Relaxed surfaces of NbB (I41/amd)

Miller indices refer to the conventional cell with roughly a = 3.2 Å, c = 17.5 Å. A slab's termination, or an adsorbate's site, needn't be the most stable one. Unless it was free, the lattice is the bulk crystal's, which may come from another functional.

A (112) slab (16 B and 16 Nb atoms), relaxed in r2SCAN:
32
Lattice="4.5634 0 0 0 9.0642 0 0 0 22.25" pbc="T T F"
B 4.026 1.264 7.522
B 2.819 5.796 7.522
Nb 1.748 1.924 7.612
Nb 0.534 6.456 7.612
Nb 3.981 3.725 8.087
B 1.699 4.475 8.073
Nb 2.864 8.257 8.087
B 0.583 9.008 8.073
B 1.733 0.648 9.608
B 0.549 5.18 9.608
Nb 4.008 1.393 9.815
Nb 2.837 5.925 9.815
Nb 1.721 3.15 10.221
Nb 0.561 7.682 10.221
B 3.997 3.905 10.427
B 2.849 8.437 10.427
B 3.997 0.053 11.823
B 2.849 4.585 11.823
Nb 1.721 0.808 12.029
Nb 0.561 5.34 12.029
Nb 4.008 2.565 12.435
Nb 2.837 7.097 12.435
B 1.733 3.31 12.642
B 0.549 7.842 12.642
Nb 3.981 0.233 14.163
B 0.583 4.014 14.177
Nb 2.864 4.765 14.163
B 1.699 8.547 14.177
Nb 1.748 2.034 14.638
Nb 0.534 6.566 14.638
B 4.026 2.693 14.728
B 2.819 7.226 14.728

A (112) slab with H added as an adsorbate (32 B, 1 H and 32 Nb atoms), relaxed in r2SCAN with the first 32 atoms held:
65
Lattice="-9.1268 0 0 -4.5634 -9.0642 0 0 0 22.25" pbc="T T F"
B -9.664 -7.8 6.272
B -5.101 -7.8 6.272
B -6.308 -3.268 6.272
B -1.745 -3.268 6.272
Nb -11.942 -7.141 6.362
Nb -7.379 -7.141 6.362
Nb -8.593 -2.608 6.362
Nb -4.03 -2.608 6.362
Nb -9.71 -5.339 6.837
Nb -5.146 -5.339 6.837
B -7.428 -4.589 6.823
B -2.865 -4.589 6.823
Nb -6.262 -0.807 6.837
Nb -1.699 -0.807 6.837
B -8.544 -0.057 6.823
B -3.98 -0.057 6.823
B -11.957 -8.416 8.358
B -7.394 -8.416 8.358
B -8.578 -3.884 8.358
B -4.015 -3.884 8.358
Nb -9.682 -7.672 8.565
Nb -5.119 -7.672 8.565
Nb -6.29 -3.14 8.565
Nb -1.726 -3.14 8.565
Nb -11.97 -5.914 8.971
Nb -7.406 -5.914 8.971
Nb -8.566 -1.382 8.971
Nb -4.002 -1.382 8.971
B -9.694 -5.159 9.177
B -5.13 -5.159 9.177
B -6.278 -0.627 9.177
B -1.715 -0.627 9.177
B -9.693 -9.006 10.575
B -5.133 -9.011 10.568
B -10.844 -4.477 10.569
B -6.28 -4.478 10.574
Nb -11.971 -8.256 10.779
Nb -7.409 -8.254 10.774
Nb -8.565 -3.725 10.776
Nb -4.001 -3.725 10.782
Nb -9.682 -6.489 11.179
Nb -5.119 -6.502 11.179
Nb -6.285 -1.96 11.197
Nb -1.728 -1.968 11.179
B -11.958 -5.76 11.385
B -7.394 -5.755 11.388
B -8.574 -1.22 11.403
B -4.011 -1.219 11.389
Nb -9.701 -8.825 12.909
Nb -5.153 -8.83 12.906
B -8.548 -5.052 12.924
B -3.99 -5.044 12.934
Nb -10.838 -4.312 12.91
Nb -6.271 -4.31 12.912
B -7.455 -0.527 12.9
B -2.862 -0.518 12.91
Nb -11.945 -7.03 13.382
Nb -7.387 -7.033 13.381
Nb -8.628 -2.51 13.379
Nb -4.016 -2.518 13.369
B -9.662 -6.386 13.474
B -5.101 -6.372 13.473
B -6.359 -1.872 13.512
B -1.753 -1.842 13.469
H -5.451 -1.34 14.312

A (112) slab with H added as an adsorbate (32 B, 1 H and 32 Nb atoms), relaxed in r2SCAN with the first 32 atoms held:
65
Lattice="-9.1268 0 0 -4.5634 -9.0642 0 0 0 22.25" pbc="T T F"
B -9.664 -7.8 6.272
B -5.101 -7.8 6.272
B -6.308 -3.268 6.272
B -1.745 -3.268 6.272
Nb -11.942 -7.141 6.362
Nb -7.379 -7.141 6.362
Nb -8.593 -2.608 6.362
Nb -4.03 -2.608 6.362
Nb -9.71 -5.339 6.837
Nb -5.146 -5.339 6.837
B -7.428 -4.589 6.823
B -2.865 -4.589 6.823
Nb -6.262 -0.807 6.837
Nb -1.699 -0.807 6.837
B -8.544 -0.057 6.823
B -3.98 -0.057 6.823
B -11.957 -8.416 8.358
B -7.394 -8.416 8.358
B -8.578 -3.884 8.358
B -4.015 -3.884 8.358
Nb -9.682 -7.672 8.565
Nb -5.119 -7.672 8.565
Nb -6.29 -3.14 8.565
Nb -1.726 -3.14 8.565
Nb -11.97 -5.914 8.971
Nb -7.406 -5.914 8.971
Nb -8.566 -1.382 8.971
Nb -4.002 -1.382 8.971
B -9.694 -5.159 9.177
B -5.13 -5.159 9.177
B -6.278 -0.627 9.177
B -1.715 -0.627 9.177
B -9.699 -9.007 10.569
B -5.13 -9.007 10.6
B -10.837 -4.481 10.562
B -6.279 -4.483 10.568
Nb -11.978 -8.251 10.782
Nb -7.406 -8.259 10.78
Nb -8.564 -3.726 10.774
Nb -4.004 -3.724 10.771
Nb -9.676 -6.499 11.183
Nb -5.119 -6.497 11.18
Nb -6.295 -1.965 11.183
Nb -1.724 -1.969 11.185
B -7.388 -5.76 11.391
B -11.951 -5.748 11.376
B -8.581 -1.223 11.392
B -4.013 -1.226 11.39
B -2.916 -0.583 12.841
Nb -9.717 -8.838 12.905
B -3.973 -5.016 12.916
Nb -10.829 -4.305 12.897
Nb -6.275 -4.296 12.904
B -7.44 -0.507 12.911
Nb -5.183 -8.836 12.997
B -8.555 -5.034 12.964
Nb -11.942 -7.009 13.374
Nb -7.361 -7.034 13.409
B -5.069 -6.292 13.446
Nb -8.602 -2.497 13.385
Nb -4.038 -2.513 13.382
B -9.643 -6.366 13.482
B -1.777 -1.881 13.476
B -6.328 -1.833 13.476
H -6.261 -8.193 14.46

A (112) slab with H added as an adsorbate (32 B, 1 H and 32 Nb atoms), relaxed in r2SCAN with the first 32 atoms held:
65
Lattice="-9.1268 0 0 -4.5634 -9.0642 0 0 0 22.25" pbc="T T F"
B -9.664 -7.8 6.272
B -5.101 -7.8 6.272
B -6.308 -3.268 6.272
B -1.745 -3.268 6.272
Nb -11.942 -7.141 6.362
Nb -7.379 -7.141 6.362
Nb -8.593 -2.608 6.362
Nb -4.03 -2.608 6.362
Nb -9.71 -5.339 6.837
Nb -5.146 -5.339 6.837
B -7.428 -4.589 6.823
B -2.865 -4.589 6.823
Nb -6.262 -0.807 6.837
Nb -1.699 -0.807 6.837
B -8.544 -0.057 6.823
B -3.98 -0.057 6.823
B -11.957 -8.416 8.358
B -7.394 -8.416 8.358
B -8.578 -3.884 8.358
B -4.015 -3.884 8.358
Nb -9.682 -7.672 8.565
Nb -5.119 -7.672 8.565
Nb -6.29 -3.14 8.565
Nb -1.726 -3.14 8.565
Nb -11.97 -5.914 8.971
Nb -7.406 -5.914 8.971
Nb -8.566 -1.382 8.971
Nb -4.002 -1.382 8.971
B -9.694 -5.159 9.177
B -5.13 -5.159 9.177
B -6.278 -0.627 9.177
B -1.715 -0.627 9.177
B -9.69 -9.009 10.575
B -5.129 -9.011 10.567
B -10.841 -4.48 10.568
B -6.278 -4.477 10.569
Nb -11.971 -8.255 10.777
Nb -7.406 -8.254 10.777
Nb -8.566 -3.727 10.782
Nb -4.002 -3.723 10.773
Nb -9.683 -6.499 11.191
Nb -5.119 -6.497 11.179
Nb -6.289 -1.964 11.187
Nb -1.725 -1.963 11.185
B -11.959 -5.755 11.385
B -7.391 -5.756 11.392
B -8.577 -1.225 11.389
B -4.015 -1.226 11.382
Nb -9.702 -8.847 12.914
Nb -5.135 -8.831 12.903
B -3.989 -5.036 12.93
Nb -10.843 -4.289 12.906
Nb -6.27 -4.292 12.908
B -7.427 -0.516 12.937
B -2.854 -0.5 12.944
B -8.548 -5.033 12.987
Nb -11.963 -7.023 13.379
Nb -7.339 -7.031 13.371
Nb -8.595 -2.494 13.389
Nb -4.029 -2.486 13.383
B -5.093 -6.362 13.472
B -9.671 -6.343 13.467
B -6.319 -1.843 13.486
B -1.75 -1.837 13.479
H -10.086 -7.227 14.355

A (112) slab with N added as an adsorbate (32 B, 1 N and 32 Nb atoms), relaxed in r2SCAN with the first 32 atoms held:
65
Lattice="-9.1268 0 0 -4.5634 -9.0642 0 0 0 22.25" pbc="T T F"
B -9.664 -7.8 6.272
B -5.101 -7.8 6.272
B -6.308 -3.268 6.272
B -1.745 -3.268 6.272
Nb -11.942 -7.141 6.362
Nb -7.379 -7.141 6.362
Nb -8.593 -2.608 6.362
Nb -4.03 -2.608 6.362
Nb -9.71 -5.339 6.837
Nb -5.146 -5.339 6.837
B -7.428 -4.589 6.823
B -2.865 -4.589 6.823
Nb -6.262 -0.807 6.837
Nb -1.699 -0.807 6.837
B -8.544 -0.057 6.823
B -3.98 -0.057 6.823
B -11.957 -8.416 8.358
B -7.394 -8.416 8.358
B -8.578 -3.884 8.358
B -4.015 -3.884 8.358
Nb -9.682 -7.672 8.565
Nb -5.119 -7.672 8.565
Nb -6.29 -3.14 8.565
Nb -1.726 -3.14 8.565
Nb -11.97 -5.914 8.971
Nb -7.406 -5.914 8.971
Nb -8.566 -1.382 8.971
Nb -4.002 -1.382 8.971
B -9.694 -5.159 9.177
B -5.13 -5.159 9.177
B -6.278 -0.627 9.177
B -1.715 -0.627 9.177
B -5.125 -9.01 10.545
B -9.702 -9.018 10.568
B -10.845 -4.495 10.582
B -6.284 -4.465 10.582
Nb -11.964 -8.265 10.767
Nb -7.411 -8.255 10.775
Nb -8.58 -3.721 10.795
Nb -3.99 -3.718 10.794
Nb -9.679 -6.52 11.174
Nb -5.121 -6.485 11.17
Nb -6.293 -1.974 11.197
Nb -1.722 -1.931 11.167
B -11.969 -5.783 11.368
B -7.402 -5.748 11.402
B -8.582 -1.223 11.385
B -4.013 -1.21 11.391
Nb -9.72 -8.848 12.91
Nb -5.116 -8.764 12.861
B -8.541 -5.092 12.875
B -3.992 -5.071 12.857
Nb -6.265 -4.291 12.931
B -7.432 -0.547 12.948
B -2.892 -0.412 12.897
Nb -10.828 -4.414 12.965
Nb -11.945 -7.048 13.377
Nb -7.366 -7.028 13.39
Nb -3.951 -2.49 13.392
Nb -8.687 -2.449 13.404
B -9.639 -6.442 13.465
B -5.086 -6.365 13.468
B -6.335 -1.892 13.498
B -1.748 -1.453 13.686
N -1.808 -2.776 14.176

A (112) slab (32 B and 32 Nb atoms), relaxed in r2SCAN with the first 32 atoms held:
64
Lattice="-9.1268 0 0 -4.5634 -9.0642 0 0 0 22.25" pbc="T T F"
B -9.664 -7.8 6.272
B -5.101 -7.8 6.272
B -6.308 -3.268 6.272
B -1.745 -3.268 6.272
Nb -11.942 -7.141 6.362
Nb -7.379 -7.141 6.362
Nb -8.593 -2.608 6.362
Nb -4.03 -2.608 6.362
Nb -9.71 -5.339 6.837
Nb -5.146 -5.339 6.837
B -7.428 -4.589 6.823
B -2.865 -4.589 6.823
Nb -6.262 -0.807 6.837
Nb -1.699 -0.807 6.837
B -8.544 -0.057 6.823
B -3.98 -0.057 6.823
B -11.957 -8.416 8.358
B -7.394 -8.416 8.358
B -8.578 -3.884 8.358
B -4.015 -3.884 8.358
Nb -9.682 -7.672 8.565
Nb -5.119 -7.672 8.565
Nb -6.29 -3.14 8.565
Nb -1.726 -3.14 8.565
Nb -11.97 -5.914 8.971
Nb -7.406 -5.914 8.971
Nb -8.566 -1.382 8.971
Nb -4.002 -1.382 8.971
B -9.694 -5.159 9.177
B -5.13 -5.159 9.177
B -6.278 -0.627 9.177
B -1.715 -0.627 9.177
B -9.695 -9.011 10.57
B -5.131 -9.011 10.57
B -10.84 -4.479 10.57
B -6.277 -4.478 10.57
Nb -11.971 -8.254 10.777
Nb -7.407 -8.255 10.777
Nb -8.565 -3.722 10.777
Nb -4.001 -3.722 10.777
Nb -9.681 -6.499 11.185
Nb -5.118 -6.499 11.185
Nb -6.291 -1.966 11.185
Nb -1.727 -1.966 11.185
B -11.957 -5.753 11.392
B -7.394 -5.753 11.392
B -8.578 -1.221 11.391
B -4.015 -1.221 11.391
Nb -9.707 -8.829 12.908
Nb -5.143 -8.829 12.908
B -8.542 -5.047 12.922
B -3.979 -5.047 12.922
Nb -10.828 -4.297 12.908
Nb -6.264 -4.297 12.908
B -7.428 -0.515 12.924
B -2.865 -0.515 12.924
Nb -11.945 -7.026 13.39
Nb -7.382 -7.026 13.39
Nb -8.589 -2.493 13.39
Nb -4.027 -2.493 13.39
B -9.661 -6.367 13.477
B -5.098 -6.368 13.478
B -6.31 -1.834 13.477
B -1.747 -1.836 13.477
